Relaxed structures: Fm-3m CaS(100) on P4/nmm TmOI(001)

1 cell of CaS(100) on 1 of TmOI(001), with [01-1] along [100]; the film is strained by −4.1% and −4.1% in the plane and +1.4% along its normal. The learned potential PET-MAD placed the film on the substrate, for up to three pairs of terminations. DFT then relaxed up to 6 Å on each side of the interface, with the rest of the substrate held and the rest of the film rigid, and the same atoms of each slab alone.

The interface (7 Ca, 4 I, 4 O, 7 S and 4 Tm atoms), relaxed in r2SCAN+rVV10:
26
Lattice="3.8527 0 0 0 3.8527 0 0 0 50.4" pbc="T T F"
I 1.925 3.851 7.214
Tm 0.001 1.924 9.134
O 1.927 1.925 10.249
O 0.001 3.851 10.249
Tm 1.926 0 11.361
I 0 1.926 13.254
I 1.926 0 16.491
Tm 0 1.928 18.394
O 0 0.001 19.455
O 1.927 1.927 19.455
Tm 1.927 0.001 20.515
I 0 1.927 22.399
S 1.916 3.851 25.774
Ca 3.842 1.925 25.874
S 3.842 1.925 28.707
Ca 1.915 3.851 28.678
Ca 3.841 1.925 31.573
S 1.915 3.851 31.573
S 3.841 1.925 34.455
Ca 1.915 3.851 34.455
Ca 3.841 1.925 37.338
S 1.915 3.851 37.338
S 3.844 1.926 40.196
Ca 1.918 3.852 40.229
Ca 3.845 1.924 43.033
S 1.918 3.851 43.121

The strained slab of Fm-3m CaS(100) alone (7 Ca and 7 S atoms), relaxed in r2SCAN+rVV10:
14
Lattice="3.8527 0 0 0 3.8527 0 0 0 30.72" pbc="T T F"
S 1.913 0 6.689
Ca 3.839 1.926 6.788
Ca 1.912 0 9.585
S 3.838 1.926 9.608
S 1.912 0.001 12.474
Ca 3.838 1.927 12.474
Ca 1.912 0.001 15.357
S 3.838 1.927 15.357
S 1.912 0.001 18.239
Ca 3.838 1.927 18.239
Ca 1.915 0.002 21.13
S 3.841 1.928 21.097
Ca 3.841 1.926 23.934
S 1.915 0 24.023
